Relaxed surfaces of Li2CdSiS4 (I-42m)

Miller indices refer to the conventional cell with roughly a = 5.6 Å, c = 10.7 Å. A slab's termination, or an adsorbate's site, needn't be the most stable one. Unless it was free, the lattice is the bulk crystal's, which may come from another functional.

A (001) slab (3 Cd, 6 Li, 12 S and 3 Si atoms), relaxed in r2SCAN+rVV10:
24
Lattice="5.8239 0 0 0 5.8239 0 0 0 25.7552" pbc="T T F"
S 4.553 1.271 7.185
S 1.271 4.553 7.185
Si 0 0 8.361
Li 2.912 0 8.406
Li 0 2.912 8.406
Cd 2.912 2.912 8.584
S 1.224 1.224 9.64
S 4.6 4.6 9.64
S 4.156 1.668 11.654
S 1.668 4.156 11.654
Cd 0 0 12.878
Li 2.912 0 12.878
Li 0 2.912 12.878
Si 2.912 2.912 12.878
S 1.668 1.668 14.101
S 4.156 4.156 14.101
S 4.6 1.224 16.115
S 1.224 4.6 16.115
Cd 2.912 2.912 17.171
Li 2.912 0 17.349
Li 0 2.912 17.349
Si 0 0 17.394
S 1.271 1.271 18.57
S 4.553 4.553 18.57

A (001) slab (5 Cd, 10 Li, 20 S and 5 Si atoms), relaxed in r2SCAN+rVV10 with the first 12 atoms held:
40
Lattice="5.8239 0 0 0 5.8239 0 0 0 34.685" pbc="T T F"
S 1.666 1.666 14.1
S 4.158 4.158 14.1
S 4.578 1.246 16.12
S 1.246 4.578 16.12
Si 0 0 17.343
Li 2.912 0 17.343
Li 0 2.912 17.343
Cd 2.912 2.912 17.343
S 1.246 1.246 18.565
S 4.578 4.578 18.565
S 4.158 1.666 20.585
S 1.666 4.158 20.585
S 4.553 1.27 7.186
S 1.27 4.553 7.186
Si 0 0 8.362
Li 2.912 0 8.408
Li 0 2.912 8.408
Cd 2.912 2.912 8.586
S 1.224 1.224 9.641
S 4.6 4.6 9.641
S 4.153 1.671 11.654
S 1.671 4.153 11.654
Cd 0 0 12.867
Li 2.912 0 12.875
Li 0 2.912 12.875
Si 2.912 2.912 12.881
Cd 0 0 21.818
Li 2.912 0 21.81
Li 0 2.912 21.81
Si 2.912 2.912 21.804
S 1.671 1.671 23.031
S 4.153 4.153 23.031
S 4.6 1.224 25.044
S 1.224 4.6 25.044
Cd 2.912 2.912 26.099
Si 0 0 26.323
Li 2.912 0 26.277
Li 0 2.912 26.277
S 1.27 1.27 27.499
S 4.553 4.553 27.499
